Crystal record: CaSr2Sb2 (P-3m1)

CaSr2Sb2 was derived from BaSr2Sb2 (P-3m1; itself a constructed crystal) by replacing Ba by Ca.

The geometry is from PBEsol (Quantum ESPRESSO, 40 Ry cutoff) under symmetry constraints. Single-point runs followed with G0W0@r2SCAN (VASP).

Computing times, on virtual CPUs of a shared Intel Xeon server
Method | k-points | One run
PBEsol (Quantum ESPRESSO) | 5×5×4 | 2.5 min on 1 CPU
MS2 (GPAW) | 5×5×4 | not given
HSE06 (VASP) | 3×3×3 | not given
r2SCAN0 (VASP) | 3×3×3 | not given
G0W0@r2SCAN (VASP) | 4×4×3 | not given
evGW@r2SCAN (VASP) | 3×3×2 | not given
One run is the wall time to compute the 5-atom cell from scratch, at fixed geometry with those k-points, plus any analysis of its bands, orbitals and charges, which differs between methods. Semilocal runs correct the energies, forces and stresses of HSE06 (VASP) and r2SCAN0 (VASP) for a coarse k-mesh, and a single run's time leaves them out.

The G0W0@r2SCAN k-mesh misses a band edge, which was reached by a step of 0.26 eV along the PBEsol bands. Spin-orbit coupling is left out of the gap, though the crystal holds Sb. A mobility here is the drift mobility that phonons alone allow, with no impurities, defects or alloy disorder; a Hall mobility can be 0.6 to 2 times that. It is from the Boltzmann equation at the PBEsol geometry, with bands fitted to a separate HSE06 run and spin–orbit coupling added. The phonons and couplings are PBEsol's, as the program for them takes no meta-GGA. The phonons are adjusted to match the speeds of sound and zone-centre vibrations of PBEsol (Quantum ESPRESSO), and PBEsol's permittivity is lowered by a rule tuned to measured ones. In tests with r2SCAN the mobility was 0.7 to 1.2 times the highest measured one for the purest crystals (Si, Ge, GaAs and InP). Across 33 crystals this ratio was typically 1.3, as it was with PBEsol, and between 0.8 and 5 in four cases out of five. A change of under about 10% can be numerical.

The crystal is trigonal (P-3m1). Its primitive cell in extended XYZ format, in Å:
5
Lattice="5.4359 0 0 -2.718 4.7077 0 0 0 6.918" pbc="T T T"
Sr 0 3.138 2.137
Sr 2.718 1.569 4.781
Sb 0 3.138 5.516
Sb 2.718 1.569 1.402
Ca 0 0 0

Method | Band gap (eV) | Formation energy (eV/atom) | Volume per atom (Å³) | Electron mobility at 300 K (mean over directions), in cm²/(V s)
PBEsol | 0.35 | −0.995 | 35.41 | 98.9
G0W0@r2SCAN | 1.23 | n/a | n/a | n/a

In PBEsol the gap is indirect; the valence edge is mainly Sb p; the conduction edge is mainly Sr d and Ca d. evGW@r2SCAN tends to overestimate gaps. The self-consistent evGW@r2SCAN in the program VASP gives a band gap of 1.36 eV. r2SCAN0 typically makes a semiconductor's gap 0.7 eV too wide. The hybrid r2SCAN0 in the program VASP disagrees on the band gap, giving 1.68 eV.

At 0 K, PBEsol finds no imaginary vibration at the zone centre.